Relaxed surfaces of RuZnNi6 (I41/amd)

Miller indices refer to the conventional cell with roughly a = 5.0 Å, c = 28.5 Å. A slab's termination, or an adsorbate's site, needn't be the most stable one. Unless it was free, the lattice is the bulk crystal's, which may come from another functional.

A (103) slab (72 Ni, 12 Ru and 12 Zn atoms, net moment 63.8 μB), relaxed in r2SCAN with the first 36 atoms held:
96
Lattice="5.0307 0 0 -2.5154 16.1162 0 0 0 27.4968" pbc="T T F"
Ni -1.258 13.959 11.396
Ni 1.258 13.959 11.396
Ni 0 11.773 11.655
Zn 2.515 11.805 11.672
Ni -1.261 9.637 11.95
Ni 1.261 9.637 11.95
Zn 0 7.472 12.223
Ni 2.515 7.488 12.231
Ni 1.252 5.315 12.503
Ni 3.779 5.315 12.503
Ni 2.515 3.142 12.775
Zn 0 3.158 12.783
Ni 1.261 0.993 13.056
Ni 3.77 0.993 13.056
Zn 0 14.942 13.334
Ni 2.515 14.973 13.351
Ni -1.258 12.787 13.609
Ni 1.258 12.787 13.609
Ru 0 10.647 13.905
Ni 2.515 10.611 13.886
Ni -1.261 8.462 14.167
Ni 1.261 8.462 14.167
Ru 2.515 6.275 14.435
Ni 0 6.326 14.462
Ni 1.252 4.137 14.725
Ni 3.779 4.137 14.725
Ni 0 1.949 14.989
Ru 2.515 2 15.016
Ni -1.255 15.929 15.284
Ni 1.255 15.929 15.284
Ru 2.515 13.744 15.546
Ni 0 13.78 15.565
Ni -1.258 11.604 15.842
Ni 1.258 11.604 15.842
Ni 0 9.418 16.1
Zn 2.515 9.449 16.117
Ni 0 14.064 7.319
Zn 2.515 14.134 7.289
Ni -1.29 11.969 7.593
Ni 1.29 11.969 7.593
Zn 0 9.821 7.665
Ni 2.515 9.837 7.839
Ni 1.244 7.677 8.102
Ni 3.787 7.677 8.102
Zn 0 5.492 8.235
Ni 2.515 5.557 8.38
Zn 2.515 1.188 8.743
Ni 1.248 3.365 8.675
Ni 3.783 3.365 8.675
Ni 0 1.248 8.934
Ni -1.25 15.183 9.158
Ni 1.25 15.183 9.158
Ru 0 13.014 9.462
Ni 2.515 12.977 9.485
Ni -1.247 10.804 9.735
Ni 1.247 10.804 9.735
Ru 2.515 8.625 9.985
Ni 0 8.681 9.994
Ni 1.235 6.487 10.288
Ni 3.795 6.487 10.288
Ni 0 4.317 10.547
Ru 2.515 4.358 10.557
Ni 1.272 2.159 10.828
Ni 3.759 2.159 10.828
Ni 2.515 0.031 11.097
Ru 2.515 16.102 11.086
Ni 1.262 7.285 16.39
Ni 3.769 7.285 16.39
Zn 0 5.122 16.664
Ni 2.515 5.135 16.688
Ni 1.26 2.972 16.954
Ni 3.771 2.972 16.954
Zn 0 0.809 17.197
Ni 2.515 0.798 17.251
Ni -1.252 14.767 17.507
Ni 1.252 14.767 17.507
Zn 0 12.595 17.758
Ni 2.515 12.636 17.782
Ni -1.264 10.432 18.041
Ni 1.264 10.432 18.041
Ru 0 8.237 18.355
Ni 2.515 8.2 18.394
Ni 1.263 6.075 18.594
Ni 3.768 6.075 18.594
Ni 0 3.938 18.884
Ru 2.515 3.888 18.885
Ni 1.212 1.77 19.142
Ni 3.818 1.77 19.142
Ni 2.515 15.727 19.401
Ru 0 15.757 19.455
Ni -1.258 13.59 19.681
Ni 1.258 13.59 19.681
Ni 0 11.427 19.94
Ru 2.515 11.438 19.955
Ni -1.257 9.317 20.164
Ni 1.257 9.317 20.164

A (103) slab (72 Ni, 12 Ru and 12 Zn atoms, net moment 63.8 μB), relaxed in r2SCAN with the first 36 atoms held:
96
Lattice="5.0307 0 0 -2.5154 16.1162 0 0 0 27.4774" pbc="T T F"
Zn 0 0.4 11.377
Ni 2.515 0.368 11.361
Ni -1.261 14.348 11.655
Ni 1.261 14.348 11.655
Zn 0 12.183 11.928
Ni 2.515 12.199 11.936
Ni -1.252 10.026 12.208
Ni 1.252 10.026 12.208
Zn 0 7.869 12.488
Ni 2.515 7.853 12.48
Ni 1.261 5.704 12.761
Ni 3.77 5.704 12.761
Zn 2.515 3.536 13.039
Ni 0 3.568 13.056
Ni 1.258 1.382 13.315
Ni 3.773 1.382 13.315
Ni 2.515 15.322 13.591
Ru 0 15.358 13.61
Ni -1.261 13.173 13.873
Ni 1.261 13.173 13.873
Ru 2.515 10.986 14.14
Ni 0 11.037 14.167
Ni -1.252 8.848 14.431
Ni 1.252 8.848 14.431
Ni 0 6.66 14.694
Ru 2.515 6.711 14.721
Ni 1.261 4.523 14.989
Ni 3.77 4.523 14.989
Ru 0 2.339 15.251
Ni 2.515 2.374 15.27
Ni 1.258 0.199 15.547
Ni 3.773 0.199 15.547
Ni 0 14.129 15.806
Zn 2.515 14.16 15.822
Ni -1.261 11.993 16.1
Ni 1.261 11.993 16.1
Ni 1.247 0.494 7.361
Ni 3.783 0.494 7.361
Zn 0 14.478 7.356
Ni 2.515 14.523 7.55
Ni -1.253 12.374 7.816
Ni 1.253 12.374 7.816
Zn 0 10.193 7.941
Ni 2.515 10.253 8.085
Ni -1.248 8.064 8.384
Ni 1.248 8.064 8.384
Zn 2.515 5.886 8.48
Ni 0 5.948 8.656
Ni 1.243 3.742 8.904
Ni 3.788 3.742 8.904
Ni 0 1.628 9.105
Ru 2.515 1.627 9.144
Ni -1.25 15.519 9.448
Ni 1.25 15.519 9.448
Ru 2.515 13.331 9.703
Ni 0 13.39 9.707
Ni -1.236 11.193 9.995
Ni 1.236 11.193 9.995
Ni 0 9.023 10.252
Ru 2.515 9.068 10.262
Ni 1.272 6.873 10.542
Ni 3.759 6.873 10.542
Ru 0 4.698 10.807
Ni 2.515 4.742 10.797
Ni 1.255 2.547 11.107
Ni 3.776 2.547 11.107
Zn 0 9.835 16.381
Ni 2.515 9.837 16.392
Ni 1.259 7.686 16.667
Ni 3.771 7.686 16.667
Zn 0 5.518 16.905
Ni 2.515 5.507 16.959
Ni 1.262 3.357 17.213
Ni 3.768 3.357 17.213
Ni 0 1.221 17.496
Zn 2.515 1.185 17.472
Ni -1.265 15.151 17.751
Ni 1.265 15.151 17.751
Ru 0 12.986 18.044
Ni 2.515 12.961 18.017
Ni -1.264 10.774 18.337
Ni 1.264 10.774 18.337
Ni 0 8.637 18.623
Ru 2.515 8.598 18.61
Ni 1.217 6.472 18.849
Ni 3.814 6.472 18.849
Ni 0 4.312 19.107
Ru 2.515 4.335 19.165
Ni 1.258 2.167 19.392
Ni 3.773 2.167 19.392
Ru 0 0.003 19.67
Ni 2.515 0.005 19.671
Ni -1.242 13.992 19.933
Ni 1.242 13.992 19.933
Ni 0 11.847 20.153
Zn 2.515 11.828 20.215

A (105) slab (72 Ni, 12 Ru and 12 Zn atoms, net moment 65 μB), relaxed in r2SCAN with the first 36 atoms held:
96
Lattice="5.0307 0 0 -2.5154 18.9991 0 0 0 25.4997" pbc="T T F"
Zn 0 3.345 10.748
Ni 2.515 3.331 10.736
Ni 1.252 5.508 10.981
Ni 3.779 5.508 10.981
Zn 0 7.671 11.213
Ni 2.515 7.684 11.225
Ni -1.261 9.839 11.454
Ni 1.261 9.839 11.454
Ni 0 11.985 11.668
Zn 2.515 12.012 11.691
Ni -1.258 14.171 11.927
Ni 1.258 14.171 11.927
Ru 2.515 16.321 12.141
Ni 0 16.351 12.168
Ni -1.255 18.506 12.397
Ni 1.255 18.506 12.397
Ni 0 1.653 12.61
Ru 2.515 1.696 12.649
Ni 1.252 3.842 12.866
Ni 3.779 3.842 12.866
Ni 0 6.032 13.122
Ru 2.515 5.989 13.084
Ni 1.261 8.178 13.335
Ni 3.77 8.178 13.335
Ni 2.515 10.333 13.564
Ru 0 10.363 13.591
Ni -1.258 12.513 13.805
Ni 1.258 12.513 13.805
Zn 0 14.672 14.041
Ni 2.515 14.699 14.064
Ni -1.255 16.845 14.278
Ni 1.255 16.845 14.278
Zn 0 0.014 14.519
Ni 2.515 0.001 14.507
Ni 1.252 2.177 14.751
Ni 3.779 2.177 14.751
Ni 1.203 8.98 7.329
Ni 3.827 8.98 7.329
Zn 0 11.134 7.317
Ni 2.515 11.069 7.522
Ni -1.286 13.21 7.76
Ni 1.286 13.21 7.76
Zn 2.515 15.393 7.812
Ni 0 15.372 7.966
Ni -1.233 17.519 8.222
Ni 1.233 17.519 8.222
Ru 0 0.666 8.384
Ni 2.515 0.659 8.437
Ni 1.261 2.832 8.665
Ni 3.77 2.832 8.665
Ni 0 4.978 8.882
Ru 2.515 5.031 8.884
Ni 1.23 7.149 9.059
Ni 3.8 7.149 9.059
Ru 2.515 9.296 9.324
Ni 0 9.373 9.344
Ni -1.251 11.509 9.574
Ni 1.251 11.509 9.574
Ru 0 13.704 9.809
Ni 2.515 13.686 9.809
Ni -1.268 15.849 10.038
Ni 1.268 15.849 10.038
Zn 0 18.003 10.307
Ni 2.515 18.039 10.272
Ni 1.257 1.178 10.503
Ni 3.774 1.178 10.503
Zn 0 4.339 14.97
Ni 2.515 4.35 15
Ni 1.257 6.505 15.229
Ni 3.774 6.505 15.229
Zn 2.515 8.679 15.424
Ni 0 8.644 15.458
Ni -1.248 10.835 15.697
Ni 1.248 10.835 15.697
Ni 0 12.997 15.917
Ru 2.515 12.973 15.909
Ni -1.269 15.187 16.134
Ni 1.269 15.187 16.134
Ni 2.515 17.361 16.387
Ru 0 17.372 16.492
Ni 1.22 0.526 16.612
Ni 3.81 0.526 16.612
Ru 2.515 2.657 16.849
Ni 0 2.698 16.851
Ni 1.258 4.85 17.064
Ni 3.772 4.85 17.064
Ru 0 7.017 17.348
Ni 2.515 7.026 17.295
Ni 1.283 9.168 17.508
Ni 3.748 9.168 17.508
Ni 2.515 11.319 17.769
Zn 0 11.306 17.91
Ni -1.25 13.482 17.969
Ni 1.25 13.482 17.969
Ni 0 15.531 18.147
Zn 2.515 15.65 18.228

A (101) slab (72 Ni, 12 Ru and 12 Zn atoms, net moment 63.5 μB), relaxed in r2SCAN with the first 40 atoms held:
96
Lattice="5.0307 0 0 -2.5154 14.4608 0 0 0 28.9748" pbc="T T F"
Ru 2.515 11.368 11.545
Ni 0 11.425 11.555
Ni 1.261 5.918 11.857
Ni 3.77 5.918 11.857
Zn 0 0.445 12.17
Ni 2.515 0.41 12.164
Ni -1.252 9.424 12.479
Ni 1.252 9.424 12.479
Zn 2.515 3.941 12.788
Ni 0 3.976 12.794
Ni -1.261 12.929 13.101
Ni 1.261 12.929 13.101
Ni 0 7.422 13.403
Ru 2.515 7.479 13.413
Ni 1.258 1.975 13.712
Ni 3.773 1.975 13.712
Zn 0 10.953 14.026
Ni 2.515 10.971 14.029
Ni 1.261 5.48 14.34
Ni 3.77 5.48 14.34
Ni 2.515 14.451 14.644
Ru 2.515 0.03 14.651
Ni -1.252 8.986 14.956
Ni 1.252 8.986 14.956
Ru 0 3.482 15.261
Ni 2.515 3.521 15.268
Ni -1.261 12.492 15.572
Ni 1.261 12.492 15.572
Zn 0 7.019 15.886
Ni 2.515 7.002 15.883
Ni 1.258 1.536 16.2
Ni 3.773 1.536 16.2
Ru 2.515 10.493 16.499
Ni 0 10.55 16.509
Ni 1.261 5.043 16.811
Ni 3.77 5.043 16.811
Ni 0 13.996 17.118
Zn 2.515 14.031 17.124
Ni -1.252 8.549 17.433
Ni 1.252 8.549 17.433
Zn 0 1.331 7.27
Ni 2.515 1.27 7.323
Ni -1.244 10.276 7.658
Ni 1.244 10.276 7.658
Ni 0 4.841 7.932
Zn 2.515 4.826 7.868
Ni -1.292 13.829 8.205
Ni 1.292 13.829 8.205
Ni 0 8.315 8.442
Ru 2.515 8.343 8.467
Ni 1.26 2.867 8.757
Ni 3.77 2.867 8.757
Zn 0 11.887 9.026
Ni 2.515 11.86 9.039
Ni 1.263 6.366 9.363
Ni 3.767 6.366 9.363
Ni 0 0.887 9.728
Ru 2.515 0.905 9.691
Ni -1.254 9.861 10.006
Ni 1.254 9.861 10.006
Ru 0 4.36 10.3
Ni 2.515 4.393 10.332
Ni -1.261 13.357 10.633
Ni 1.261 13.357 10.633
Zn 0 7.884 10.929
Ni 2.515 7.874 10.924
Ni 1.257 2.413 11.262
Ni 3.774 2.413 11.262
Ni 0 3.1 17.74
Zn 2.515 3.067 17.755
Ni -1.265 12.058 18.044
Ni 1.265 12.058 18.044
Ni 0 6.556 18.38
Ru 2.515 6.613 18.365
Ni 1.259 1.095 18.648
Ni 3.772 1.095 18.648
Zn 0 10.079 18.928
Ni 2.515 10.089 19.001
Ni 1.25 4.622 19.275
Ni 3.781 4.622 19.275
Ru 0 13.577 19.62
Ni 2.515 13.536 19.668
Ni -1.255 8.096 19.952
Ni 1.255 8.096 19.952
Ru 0 2.607 20.221
Ni 2.515 2.614 20.271
Ni -1.264 11.595 20.506
Ni 1.264 11.595 20.506
Ni 2.515 6.123 20.8
Ni 1.254 0.667 21.03
Ni 3.777 0.667 21.03
Zn 0 6.246 20.996
Ni 0 9.676 21.309
Ru 2.515 9.635 21.427
Ni 1.266 4.208 21.601
Ni 3.765 4.208 21.601

A (001) slab (24 Ni, 4 Ru and 4 Zn atoms, net moment 21.1 μB), relaxed in r2SCAN with the first 16 atoms held:
32
Lattice="5.0307 0 0 0 5.0307 0 0 0 26.9107" pbc="T T F"
Ni 1.258 1.252 10.77
Ni 3.773 1.252 10.77
Ni 1.258 3.779 10.77
Ni 3.773 3.779 10.77
Zn 2.515 0 12.545
Ru 0 2.515 12.523
Ni 0 0 12.581
Ni 2.515 2.515 12.563
Ni 1.261 1.261 14.33
Ni 3.77 1.261 14.33
Ni 1.261 3.77 14.33
Ni 3.77 3.77 14.33
Ni 0 0 16.08
Ru 2.515 0 16.138
Zn 0 2.515 16.115
Ni 2.515 2.515 16.097
Ni 1.237 1.236 7.28
Ni 3.794 1.236 7.28
Ni 1.237 3.795 7.28
Ni 3.794 3.795 7.28
Zn 0 0 9.031
Ni 2.515 0 8.957
Ni 0 2.515 8.966
Ru 2.515 2.515 8.965
Ni 1.256 1.259 17.907
Ni 3.775 1.259 17.907
Ni 1.256 3.771 17.907
Ni 3.775 3.771 17.907
Ni 2.515 0 19.55
Ni 0 2.515 19.577
Zn 0 0 19.742
Ru 2.515 2.515 19.686
